Relaxed structures: P42/mnm IrO2(110) on Fm-3m NaCl(100)

4 cells of IrO2(110) on 5 of NaCl(100), with [1-1-2] along [01-3]; the film is strained by −1.8% and −1.8% in the plane and +0.9% along its normal. The learned potential PET-MAD placed the film on the substrate, for up to three pairs of terminations. DFT then relaxed up to 6 Å on each side of the interface, with the rest of the substrate held and the rest of the film rigid, and the same atoms of each slab alone.

The interface (35 Cl, 32 Ir, 35 Na and 64 O atoms), relaxed in r2SCAN+rVV10:
166
Lattice="3.9255 7.8509 0 -7.8509 3.9255 0 0 0 44.8" pbc="T T F"
Cl -1.96 1.96 6.91
Cl -5.885 5.886 6.91
Cl -1.96 5.886 6.91
Cl 1.966 5.886 6.91
Cl -1.96 9.811 6.91
Na -7.848 3.925 7.016
Na -3.922 3.925 7.016
Na 0.003 3.924 7.016
Na -3.922 7.85 7.016
Na 0.003 7.85 7.016
Na -1.952 1.968 9.724
Na -5.877 5.893 9.724
Na -1.952 5.893 9.724
Na 1.974 5.893 9.724
Na -1.952 9.819 9.724
Cl -7.848 3.925 9.755
Cl -3.923 3.925 9.755
Cl 0.002 3.925 9.755
Cl -3.923 7.85 9.755
Cl 0.003 7.85 9.755
Na 0 0 12.523
Cl -1.963 1.963 12.523
Na -3.926 3.925 12.523
Na 0 3.925 12.523
Cl -5.888 5.888 12.523
Cl -1.963 5.888 12.523
Cl 1.963 5.888 12.523
Na -3.925 7.851 12.523
Na 0 7.851 12.523
Cl -1.963 9.814 12.523
Cl 0 0 15.298
Na -1.963 1.963 15.298
Cl -3.926 3.925 15.298
Cl 0 3.925 15.298
Na -5.888 5.888 15.298
Na -1.963 5.888 15.298
Na 1.963 5.888 15.298
Cl -3.925 7.851 15.298
Cl 0 7.851 15.298
Na -1.963 9.814 15.298
Na 0 0 18.074
Cl -1.963 1.963 18.074
Na -3.926 3.925 18.074
Na 0 3.925 18.074
Cl -5.888 5.888 18.074
Cl -1.963 5.888 18.074
Cl 1.963 5.888 18.074
Na -3.925 7.851 18.074
Na 0 7.851 18.074
Cl -1.963 9.814 18.074
Na -5.902 5.859 20.754
Na -2.004 5.899 20.805
Na 2.01 5.867 20.805
Cl -3.925 7.845 20.79
Na -1.946 9.832 20.755
Na -1.96 1.957 20.861
Cl -3.87 3.894 20.886
Cl 3.875 7.871 20.886
Cl -0.066 4.011 21.043
Cl 0.073 7.755 21.034
Cl -5.813 6.096 23.288
Cl -2.025 9.569 23.289
Na -3.92 7.834 23.702
Na -4.401 3.605 24.095
Na -7.373 4.222 24.112
Na -0.008 3.964 24.173
Na 0.02 7.775 24.166
Cl -1.957 1.94 24.635
Cl -2.654 5.367 24.702
Cl 2.667 6.363 24.699
O 0.972 2.944 25.923
O -5.882 3.898 25.859
O 0.007 5.86 25.924
O -0.963 8.773 25.922
O -0.332 0.821 27.032
O -3.581 3.048 27.032
Ir -1.957 1.935 27.062
O -1.313 3.792 27.093
Ir -2.922 4.912 27.08
Ir -6.374 5.371 27.099
O -4.566 5.991 27.091
Ir 2.934 6.808 27.078
O 1.325 7.929 27.091
O -3.272 9.655 27.091
Ir -1.464 10.275 27.098
Ir 0.492 4.386 27.153
O 2.302 4.963 27.185
O -2.289 6.757 27.191
Ir -0.48 7.333 27.153
Ir -3.919 7.823 27.208
O -5.882 3.897 28.331
O 0.976 2.901 28.363
O 0.007 5.86 28.383
O -0.965 8.819 28.362
O -1.959 1.933 29.046
O -2.978 4.85 29.058
O 2.985 6.866 29.057
O -3.929 7.818 29.123
O 0.346 1.068 30.305
O -4.264 2.798 30.306
Ir 0.985 2.914 30.311
Ir -2.452 3.399 30.295
Ir -5.885 3.895 30.295
O -0.639 4.008 30.309
O 1.625 4.767 30.31
O -5.247 5.742 30.304
Ir 0.004 5.858 30.317
Ir -3.43 6.335 30.313
O -1.618 6.95 30.308
O 0.646 7.709 30.31
Ir 2.46 8.317 30.295
Ir -0.977 8.803 30.31
Ir -4.414 9.306 30.313
O -2.597 9.899 30.301
O -1.96 1.932 31.544
O -2.941 4.876 31.544
O 2.947 6.839 31.544
O -3.923 7.821 31.544
O 0.987 2.915 32.272
O -5.882 3.897 32.272
O 0.006 5.859 32.272
O -0.975 8.803 32.272
O -0.337 0.84 33.498
Ir -1.959 1.936 33.513
O -3.584 3.028 33.535
O -1.318 3.784 33.498
Ir 0.494 4.386 33.509
Ir -2.94 4.88 33.513
O 2.304 4.991 33.535
Ir -6.376 5.368 33.509
O -4.566 5.973 33.535
O -2.299 6.728 33.498
Ir 2.948 6.842 33.513
Ir -0.488 7.33 33.509
Ir -3.922 7.824 33.513
O 1.322 7.935 33.535
O -3.281 9.672 33.498
Ir -1.469 10.274 33.509
O 0.948 2.903 34.724
O -5.922 3.885 34.724
O -0.034 5.847 34.724
O -1.015 8.791 34.724
O -1.929 1.95 35.467
O -2.911 4.894 35.467
O 2.977 6.856 35.467
O -3.892 7.838 35.467
Ir 1.019 2.932 36.648
Ir -5.851 3.914 36.648
Ir 0.037 5.876 36.648
Ir -0.944 8.821 36.648
Ir -2.418 3.423 36.738
Ir -3.399 6.367 36.738
Ir 2.489 8.33 36.738
Ir -4.38 9.312 36.738
O 0.385 1.084 36.786
O -4.236 2.815 36.757
O -0.596 4.028 36.786
O 1.652 4.778 36.757
O -5.217 5.759 36.757
O -1.578 6.972 36.786
O 0.671 7.722 36.757
O -2.559 9.916 36.786
O -1.939 1.947 37.909
O -2.92 4.891 37.909
O 2.968 6.854 37.909
O -3.901 7.835 37.909

The strained slab of P42/mnm IrO2(110) alone (32 Ir and 64 O atoms), relaxed in r2SCAN+rVV10:
96
Lattice="3.9255 7.8509 0 -7.8509 3.9255 0 0 0 25.6" pbc="T T F"
O 1.022 2.923 6.781
O -5.848 3.905 6.782
O 0.041 5.868 6.782
O -0.941 8.812 6.781
O -0.298 0.848 7.974
O -3.537 3.04 7.951
O -1.279 3.792 7.974
Ir 0.537 4.397 7.969
O 2.351 5.002 7.951
Ir -6.333 5.379 7.969
O -4.518 5.984 7.951
O -2.26 6.736 7.974
Ir -0.445 7.342 7.969
O 1.37 7.946 7.951
O -3.242 9.68 7.974
Ir -1.426 10.285 7.969
Ir -1.915 1.945 8.055
Ir -2.896 4.889 8.055
Ir 2.992 6.851 8.055
Ir -3.878 7.833 8.055
O 1.015 2.921 9.226
O -5.855 3.902 9.225
O 0.033 5.865 9.225
O -0.948 8.809 9.226
O -2.016 1.909 9.974
O -2.997 4.854 9.974
O 2.891 6.816 9.974
O -3.979 7.798 9.974
O 0.345 1.061 11.167
O -4.266 2.795 11.203
Ir 0.986 2.911 11.184
Ir -2.451 3.4 11.2
Ir -5.883 3.892 11.184
O -0.636 4.005 11.168
O 1.623 4.758 11.203
O -5.247 5.74 11.203
Ir 0.005 5.855 11.184
Ir -3.432 6.344 11.2
O -1.618 6.949 11.168
O 0.641 7.702 11.203
Ir 2.456 8.307 11.2
Ir -0.976 8.799 11.184
Ir -4.413 9.288 11.2
O -2.599 9.893 11.168
O -1.958 1.929 12.435
O -2.939 4.873 12.435
O 2.949 6.835 12.435
O -3.921 7.817 12.435
O 0.989 2.911 13.164
O -5.88 3.893 13.164
O 0.008 5.855 13.164
O -0.974 8.8 13.164
O -0.335 0.836 14.39
Ir -1.957 1.932 14.405
O -3.583 3.025 14.426
O -1.316 3.78 14.39
Ir 0.496 4.382 14.401
Ir -2.938 4.876 14.405
O 2.306 4.987 14.426
Ir -6.374 5.364 14.401
O -4.564 5.969 14.426
O -2.297 6.724 14.39
Ir 2.95 6.839 14.405
Ir -0.486 7.327 14.401
Ir -3.92 7.82 14.405
O 1.324 7.931 14.426
O -3.279 9.668 14.39
Ir -1.467 10.271 14.401
O 0.949 2.899 15.616
O -5.92 3.881 15.616
O -0.032 5.843 15.616
O -1.013 8.788 15.616
O -1.927 1.946 16.358
O -2.909 4.89 16.358
O 2.979 6.853 16.358
O -3.89 7.834 16.358
Ir 1.021 2.929 17.54
Ir -5.849 3.91 17.54
Ir 0.039 5.873 17.54
Ir -0.942 8.817 17.54
O -4.234 2.811 17.648
Ir -2.416 3.42 17.63
O 1.654 4.774 17.648
O -5.215 5.755 17.648
Ir -3.397 6.364 17.63
O 0.673 7.718 17.648
Ir 2.491 8.326 17.63
Ir -4.378 9.308 17.63
O 0.387 1.08 17.677
O -0.594 4.024 17.677
O -1.576 6.968 17.677
O -2.557 9.912 17.677
O -1.937 1.943 18.8
O -2.918 4.887 18.8
O 2.97 6.85 18.8
O -3.899 7.831 18.8
